Relaxed surfaces of TlSn2V9 (P-3c1)

Miller indices refer to the conventional cell with roughly a = 7.2 Å, c = 8.7 Å. A slab's termination, or an adsorbate's site, needn't be the most stable one. Unless it was free, the lattice is the bulk crystal's, which may come from another functional.

A (10-11) slab (12 Sn, 6 Tl and 54 V atoms, net moment 1.8 μB), relaxed in r2SCAN with the first 27 atoms held:
72
Lattice="7.1567 0 0 3.5783 10.6653 0 0 0 29.7052" pbc="T T F"
V 5.426 1.696 12.331
V 1.824 5.268 12.324
V 5.402 8.789 12.337
V 2.655 0.766 13.633
V 0.898 2.587 13.555
Tl 3.578 3.462 13.592
V 6.258 4.337 13.628
V 4.502 6.157 13.551
Sn 7.157 7.023 13.596
V 2.653 7.885 13.604
V 8.082 9.704 13.58
Sn 3.578 10.566 13.587
V 5.333 8.8 14.846
V 5.333 1.655 14.859
V 8.888 5.228 14.853
V 0.925 0.751 16.126
V 2.653 2.571 16.102
Sn 7.157 3.432 16.109
V 6.258 6.118 16.077
Tl 3.578 6.994 16.114
V 8.055 7.869 16.15
V 9.811 9.689 16.073
Sn 7.157 10.555 16.118
V 4.502 4.298 16.155
V 5.402 1.667 17.368
V 1.824 5.187 17.381
V 5.426 8.76 17.375
V 5.528 8.917 7.448
Tl 7.338 6.949 8.238
Sn 7.101 0.061 8.311
Sn 3.618 3.473 8.314
V 2.635 0.78 8.688
V 4.591 6.184 8.721
V 2.772 8.007 8.701
V 8.06 9.721 8.694
V 1.004 2.657 8.758
V 6.191 4.367 8.771
V 5.329 1.717 9.741
V 1.807 5.198 9.764
V 5.313 8.832 9.766
V 2.649 2.657 10.981
V 4.497 4.354 11.042
V 6.242 6.185 10.984
V 9.826 9.752 10.982
V 0.874 0.805 11.06
Sn 7.147 3.495 11.144
Sn 3.566 7.036 11.119
V 8.076 7.91 11.086
Tl 7.145 10.62 11.138
Sn 3.572 3.407 18.545
V 0.889 2.538 18.595
V 4.516 6.101 18.644
Sn 7.152 6.96 18.59
V 8.034 9.654 18.643
Tl 3.557 10.499 18.564
V 6.264 4.25 18.702
V 2.664 7.797 18.732
V 2.65 0.74 18.761
V 5.321 1.648 19.981
V 1.802 5.208 19.965
V 5.349 8.764 19.989
V 2.644 2.437 20.9
V 4.553 4.314 20.911
V 0.92 0.685 20.986
V 8.206 7.801 20.975
V 9.832 9.666 21.042
V 6.331 6.109 21.055
Sn 3.688 6.98 21.387
Sn 7.162 10.442 21.386
Tl 7.182 3.387 21.46
V 4.691 2.231 22.322
V 2.506 4.531 22.3

A (10-11) slab (12 Sn, 6 Tl and 54 V atoms, net moment 2.9 μB), relaxed in r2SCAN with the first 24 atoms held:
72
Lattice="7.1567 0 0 3.5783 10.6653 0 0 0 28.4785" pbc="T T F"
V 0.898 2.587 12.329
V 4.502 6.157 12.324
V 2.655 0.766 12.406
Tl 3.578 3.462 12.365
V 6.258 4.337 12.401
Sn 7.157 7.023 12.369
V 2.653 7.885 12.377
V 8.082 9.704 12.353
Sn 3.578 10.566 12.36
V 5.333 1.655 13.633
V 8.888 5.228 13.626
V 5.333 8.8 13.619
V 9.811 9.689 14.846
V 0.925 0.751 14.899
V 2.653 2.571 14.875
Sn 7.157 3.432 14.882
V 4.502 4.298 14.928
V 6.258 6.118 14.851
Tl 3.578 6.994 14.887
V 8.055 7.869 14.923
Sn 7.157 10.555 14.891
V 5.402 1.667 16.141
V 5.426 8.76 16.148
V 1.824 5.187 16.155
Tl 7.19 7.061 7.009
Sn 3.616 3.493 7.086
Sn 3.613 10.625 7.097
V 2.627 0.869 7.517
V 0.994 2.617 7.531
V 4.555 6.138 7.527
V 9.801 7.981 7.541
V 8.162 9.721 7.528
V 6.184 4.421 7.565
V 5.362 1.713 8.493
V 1.783 5.231 8.526
V 5.323 8.817 8.517
V 2.653 2.648 9.748
V 6.237 6.194 9.75
V 0.89 0.794 9.831
V 4.492 4.353 9.818
V 8.081 7.898 9.837
V 9.84 9.754 9.755
Sn 7.148 3.496 9.914
Sn 3.576 7.047 9.904
Tl 7.151 10.608 9.916
V 5.425 1.69 11.088
V 1.825 5.264 11.078
V 5.41 8.79 11.094
Tl 3.572 10.512 17.308
V 0.936 2.551 17.394
Sn 3.579 3.41 17.375
V 4.483 6.105 17.429
Sn 7.142 6.961 17.365
V 8.028 9.664 17.381
V 2.703 0.703 17.49
V 6.238 4.255 17.499
V 2.649 7.829 17.519
V 5.33 1.635 18.746
V 1.758 5.207 18.721
V 5.366 8.758 18.758
V 0.98 0.743 19.68
V 9.817 9.543 19.688
V 4.489 4.278 19.82
V 6.353 6.055 19.838
V 2.711 2.598 19.855
V 8.077 7.697 19.87
Sn 3.701 6.961 20.127
Sn 7.18 10.503 20.14
Tl 7.121 3.319 20.238
V 6.082 0.827 21.111
V 1.82 5.216 21.062
V 4.724 9.397 21.105

A (10-10) slab (8 Sn, 4 Tl and 36 V atoms), relaxed in r2SCAN with the first 16 atoms held:
48
Lattice="7.1567 0 0 0 8.6796 0 0 0 25.8349" pbc="T T F"
V 6.258 0.733 11.399
V 0.898 5.073 11.399
Tl 3.578 0 11.878
V 1.731 2.17 11.878
Tl 3.578 4.34 11.878
V 5.426 6.51 11.878
V 6.258 3.606 12.357
V 0.898 7.946 12.357
V 4.502 2.17 13.478
V 2.655 6.51 13.478
Sn 0 1.439 13.944
Sn 0 5.779 13.944
V 1.824 3.606 13.959
V 5.333 7.946 13.959
V 2.653 0.733 14.438
V 4.503 5.073 14.438
Sn 3.711 1.315 7.516
V 1.167 2.323 7.504
Sn 3.446 5.656 7.516
V 5.991 6.662 7.503
V 5.444 3.576 7.79
V 1.713 7.916 7.789
V 6.321 0.735 8.291
V 0.835 5.075 8.292
V 2.673 3.596 9.282
V 4.483 7.936 9.282
V 1.854 0.752 9.722
V 5.303 5.092 9.721
Sn 7.146 2.914 9.873
Sn 0.011 7.254 9.873
V 4.493 2.151 10.213
V 2.663 6.491 10.213
V 6.245 3.63 15.601
V 0.912 7.97 15.601
Sn 3.587 2.893 15.943
Sn 3.57 7.233 15.943
V 5.426 0.717 16.082
V 1.731 5.057 16.082
V 0.919 2.178 16.494
V 6.238 6.518 16.494
V 2.756 0.733 17.537
V 4.4 5.073 17.537
V 5.263 2.26 18.038
V 1.895 6.599 18.038
Tl 0.098 0.145 18.334
Tl 7.058 4.486 18.336
V 2.491 3.458 18.353
V 4.666 7.796 18.353

A (10-12) slab (12 Sn, 6 Tl and 54 V atoms), relaxed in r2SCAN:
72
Lattice="7.1567 0 0 0 15.1324 0 0 0 25.2249" pbc="T T F"
V 4.463 1.907 7.569
Sn 3.291 14.421 7.738
Sn 0.11 6.637 7.78
V 5.898 13.439 7.848
V 4.842 5.088 7.893
V 2.673 7.434 8.343
V 0.652 15.069 8.27
V 2.068 4.422 8.466
V 1.658 12.221 8.467
Tl 6.982 2.614 8.734
Tl 3.687 10.121 8.67
V 1.041 9.141 8.892
V 2.423 1.628 9.02
V 4.357 3.304 9.547
V 6.319 10.856 9.484
V 5.245 0.414 9.571
V 5.421 7.938 9.574
V 4.422 12.64 9.842
V 6.268 5.084 9.974
Sn 3.615 5.852 10.31
Sn 7.083 13.439 10.321
V 0.987 6.681 10.53
V 2.566 14.249 10.568
V 1.761 11.315 10.749
V 1.755 3.722 10.782
V 2.697 8.433 10.987
V 0.828 0.89 11.06
Sn 0.034 9.192 11.466
Sn 3.516 1.606 11.572
V 4.537 10.036 11.609
V 6.214 2.435 11.754
V 5.474 7.103 11.961
V 5.262 14.685 12.029
V 4.493 4.145 12.267
V 6.237 11.725 12.29
Tl 7.155 4.985 12.606
Tl 3.576 12.551 12.607
V 2.659 5.824 12.946
V 0.915 13.376 12.923
V 1.89 10.416 13.184
V 1.678 2.865 13.252
V 0.938 7.534 13.459
Sn 3.636 8.363 13.641
V 2.615 15.065 13.604
Sn 7.118 0.776 13.747
V 4.455 1.536 14.226
V 6.324 9.079 14.153
V 5.398 6.246 14.431
V 5.391 13.786 14.464
V 4.586 10.852 14.645
V 6.166 3.288 14.683
Sn 3.537 4.117 14.903
Sn 0.069 11.662 14.892
V 0.884 4.885 15.24
V 2.729 12.461 15.371
V 1.731 2.031 15.639
V 1.907 9.555 15.642
V 2.796 6.665 15.667
V 0.833 14.246 15.729
V 4.729 8.342 16.193
V 6.111 0.828 16.321
Tl 0.17 7.355 16.479
Tl 3.464 14.981 16.544
V 5.084 5.547 16.747
V 5.494 12.881 16.746
V 4.478 2.536 16.871
V 6.5 10.032 16.943
V 2.311 4.878 17.32
Sn 7.042 3.332 17.433
V 1.254 11.664 17.365
Sn 3.861 10.68 17.475
V 2.691 8.06 17.645

A (0001) slab (16 Sn, 8 Tl and 72 V atoms), relaxed in r2SCAN:
96
Lattice="7.1567 0 0 0 12.3958 0 0 0 31.9192" pbc="T T F"
Tl 0.006 12.384 7.291
V 4.385 0.465 8.149
V 1.802 2.14 8.124
V 0.93 9.739 8.132
V 4.521 3.638 8.187
V 0.916 6.704 8.191
V 5.346 8.293 8.211
Sn 0.024 4.165 8.592
Sn 3.548 10.297 8.621
V 1.877 0.001 9.447
V 6.201 1.646 9.408
V 6.207 10.743 9.425
V 2.669 4.627 9.461
V 5.424 6.211 9.457
V 2.667 7.778 9.49
Sn 3.567 2.081 10.261
Sn 0.013 8.254 10.285
V 0.902 2.583 10.865
V 5.354 4.136 10.852
V 0.925 5.7 10.878
V 4.497 8.752 10.878
V 1.764 10.317 10.896
V 4.447 11.9 10.862
Tl 7.137 0.005 11.57
Tl 3.595 6.193 11.657
V 2.662 0.459 12.353
V 5.413 2.086 12.362
V 2.639 3.655 12.37
V 6.26 6.663 12.387
V 1.851 8.277 12.38
V 6.226 9.85 12.373
Sn 7.155 4.132 13.06
Sn 3.581 10.331 13.063
V 5.31 0.001 13.782
V 0.913 1.597 13.782
V 4.512 4.596 13.803
V 1.731 6.188 13.804
V 4.504 7.805 13.803
V 0.921 10.803 13.781
Sn 3.573 2.064 14.511
Sn 0.005 8.265 14.525
V 6.228 2.558 15.222
V 1.827 4.118 15.228
V 6.261 5.718 15.231
V 2.655 8.756 15.226
V 5.404 10.314 15.22
V 2.673 11.921 15.217
Tl 7.152 0 15.953
Tl 3.582 6.198 15.966
V 4.474 0.48 16.688
V 1.751 2.08 16.691
V 4.506 3.64 16.697
V 0.905 6.673 16.702
V 5.332 8.28 16.699
V 0.923 9.838 16.693
Sn 0.005 4.134 17.408
Sn 3.573 10.328 17.394
V 1.847 0.009 18.115
V 6.223 1.602 18.116
V 2.665 4.601 18.137
V 5.426 6.197 18.138
V 2.658 7.791 18.138
V 6.231 10.789 18.116
Sn 3.58 2.066 18.859
Sn 7.154 8.263 18.856
V 0.939 2.542 19.549
V 4.509 8.744 19.546
V 1.727 10.317 19.539
V 4.474 11.93 19.532
V 5.322 4.112 19.557
V 0.916 5.739 19.566
Tl 7.14 0.005 20.262
Tl 3.598 6.193 20.349
V 2.653 0.498 21.041
V 1.815 8.277 21.023
V 6.238 9.841 21.041
V 5.381 2.062 21.067
V 2.676 3.615 21.054
V 6.288 6.694 21.057
Sn 3.566 10.34 21.635
Sn 0.011 4.117 21.658
V 0.911 10.816 22.429
V 0.909 1.571 22.457
V 4.534 4.552 22.51
V 1.701 6.197 22.472
V 4.528 7.851 22.494
V 5.311 12.383 22.463
Sn 3.554 2.033 23.327
Sn 0.031 8.297 23.298
V 6.214 2.561 23.732
V 5.389 10.3 23.709
V 2.661 11.89 23.728
V 1.776 4.058 23.795
V 6.35 5.732 23.77
V 2.649 8.856 23.787
Tl 3.572 6.21 24.627

A (11-21) slab (16 Sn, 8 Tl and 72 V atoms, net moment 1.3 μB), relaxed in r2SCAN with the first 34 atoms held:
96
Lattice="11.2496 0 0 4.4203 10.3448 0 0 0 27.5451" pbc="T T F"
V 4.435 2.928 11.469
Sn 6.659 9.347 11.694
V 4.426 5.416 11.931
Tl 10.045 6.631 12.242
V 12.895 6.596 12.215
V 11.132 9.266 12.215
V 8.959 3.997 12.269
V 7.196 6.667 12.269
V 4.415 7.847 12.554
Sn 2.182 3.916 12.791
V 15.655 10.335 13.016
Sn 5.587 1.213 13.348
V 8.423 1.202 13.321
V 6.674 3.832 13.345
V 2.754 1.244 13.352
V 8.906 8.948 13.377
V 11.167 2.44 13.649
Tl 13.393 8.842 13.896
V 11.199 4.9 14.144
V 4.443 3.507 14.447
Sn 5.53 6.127 14.445
V 8.363 6.095 14.44
V 6.631 8.736 14.416
V 2.694 6.137 14.472
V 11.132 7.349 14.777
Sn 8.935 3.423 15.002
V 11.123 9.837 15.239
V 3.921 0.672 15.524
V 2.158 3.342 15.524
Tl 1.072 0.708 15.551
V 9.472 0.744 15.577
V 4.406 8.418 15.577
V 6.691 1.923 15.862
Sn 8.879 8.337 16.099
Tl 15.526 10.167 7.107
Sn 7.689 7.801 7.549
V 13.515 6.21 7.754
V 4.856 7.463 7.846
V 6.779 5.211 8.008
V 10.436 7.548 8.046
Sn 11.099 4.809 8.242
V 13.365 8.632 8.226
V 8.901 10.192 8.187
V 9.059 0.955 8.715
Tl 3.302 2.347 8.652
V 11.657 2.143 8.921
V 6.213 2.273 8.948
V 4.499 4.892 9.036
V 6.664 10.03 9.01
V 8.904 3.368 9.335
Sn 11.234 9.857 9.459
V 8.934 5.934 9.66
V 6.206 7.143 9.948
V 11.714 7.091 10.001
V 4.405 9.799 9.959
V 2.182 4.521 10.074
Sn 3.344 7.152 10.127
V 8.935 8.368 10.123
Tl 6.703 4.437 10.666
V 4.495 0.547 10.756
V 1.699 1.694 11.034
V 11.192 4.326 11.078
V 7.226 1.715 11.16
Sn 10.102 1.706 11.179
V 13.413 9.443 11.152
V 6.698 4.41 16.368
V 3.889 5.631 16.648
Sn 12.268 5.64 16.616
V 13.366 8.248 16.637
V 11.174 3.02 16.715
V 9.423 5.644 16.75
Tl 4.409 2.904 17.126
V 6.624 6.821 17.055
V 6.642 9.304 17.491
Sn 7.774 0.203 17.659
V 8.934 2.813 17.721
V 10.664 0.242 17.797
V 4.945 0.211 17.866
V 11.165 7.907 17.863
V 2.177 1.375 18.106
Sn 4.312 7.822 18.361
V 2.227 3.974 18.466
V 6.617 2.438 18.756
V 10.699 5.221 18.846
V 8.857 7.643 18.773
V 4.908 5.045 18.879
V 13.182 6.456 19.107
Tl 7.825 4.963 19.171
Sn 11.284 2.551 19.549
V 13.393 9.034 19.518
V 6.601 7.372 19.715
V 4.294 2.09 19.773
V 10.66 9.916 19.863
V 4.929 10.143 19.867
V 8.915 1.064 20.024
Sn 7.742 9.85 20.158

A (20-21) slab (16 Sn, 8 Tl and 72 V atoms, net moment 0.5 μB), relaxed in r2SCAN with the first 36 atoms held:
96
Lattice="7.1567 0 0 3.5783 18.4325 0 0 0 26.1866" pbc="T T F"
Tl 7.157 16.348 10.928
V 4.477 15.497 11.133
V 4.503 6.26 11.189
V 5.402 10.871 11.182
Sn 7.157 5.43 11.417
V 2.655 4.585 11.61
V 6.233 13.767 11.705
V 5.309 18.392 11.658
Sn 3.578 12.922 11.898
V 1.824 7.481 12.133
V 8.082 12.091 12.127
V 0.898 2.855 12.183
Tl 3.578 2.003 12.387
V 6.258 1.151 12.592
V 2.653 10.348 12.648
V 8.912 14.958 12.642
Sn 7.157 9.517 12.876
V 5.426 4.047 13.117
V 4.502 8.672 13.07
V 8.08 17.854 13.164
Sn 3.578 17.009 13.358
V 6.258 6.942 13.642
V 5.333 11.568 13.592
V 6.232 16.178 13.586
Tl 3.578 6.09 13.847
V 1.824 0.613 14.101
V 8.055 5.238 14.051
V 4.503 14.435 14.107
Sn 7.157 13.604 14.336
V 2.655 12.759 14.529
V 2.655 3.509 14.624
V 1.731 8.134 14.576
Sn 7.157 2.663 14.817
V 4.503 1.833 15.045
V 8.055 11.029 15.101
V 8.98 15.655 15.052
Sn 3.686 0.549 7.397
V 1.217 5.617 7.457
V 1.232 1.974 7.62
Tl 7.009 8.145 7.827
V 9.455 13.155 7.932
V 9.873 18.284 7.956
V 2.388 9.427 8.084
V 5.514 2.703 8.297
Sn 3.696 15.623 8.269
V 4.368 7.373 8.386
V 8.194 16.482 8.385
Sn 3.517 4.717 8.802
V 5.107 10.261 8.762
V 6.143 5.563 8.897
V 6.281 14.82 8.861
V 5.445 17.715 9.115
Tl 7.173 12.18 9.225
V 0.873 3.941 9.278
V 4.539 13.08 9.382
V 1.69 6.774 9.628
V 2.752 2.161 9.695
V 2.701 11.428 9.755
Sn 7.218 1.352 10.023
V 4.568 0.484 10.139
V 9.044 14.259 10.102
V 8.001 9.658 10.228
Sn 3.52 8.841 10.506
V 5.315 3.4 10.635
V 6.161 7.979 10.612
V 9.875 17.152 10.662
Tl 3.594 10.146 15.25
V 6.177 0.096 15.618
V 5.318 4.683 15.596
V 6.296 9.366 15.567
Sn 7.087 17.687 15.746
V 4.436 16.869 15.993
V 4.56 7.595 16.104
V 5.467 12.283 16.131
Sn 7.213 6.73 16.192
V 6.266 15.065 16.426
V 1.701 1.372 16.589
V 2.736 5.888 16.554
V 0.924 4.148 16.923
V 8.12 13.456 16.85
Tl 3.592 14.352 17.022
V 1.857 8.812 17.104
V 2.697 11.693 17.324
V 6.174 2.574 17.364
V 8.699 16.262 17.446
Sn 3.513 3.346 17.492
V 4.461 0.725 17.824
V 4.617 10.054 17.81
V 5.454 5.454 17.905
Sn 7.276 10.902 17.965
V 5.936 16.853 18.131
V 6.283 8.247 18.242
V 5.893 13.384 18.295
Tl 7.113 0.009 18.381
V 1.223 6.265 18.596
Sn 3.678 7.59 18.859
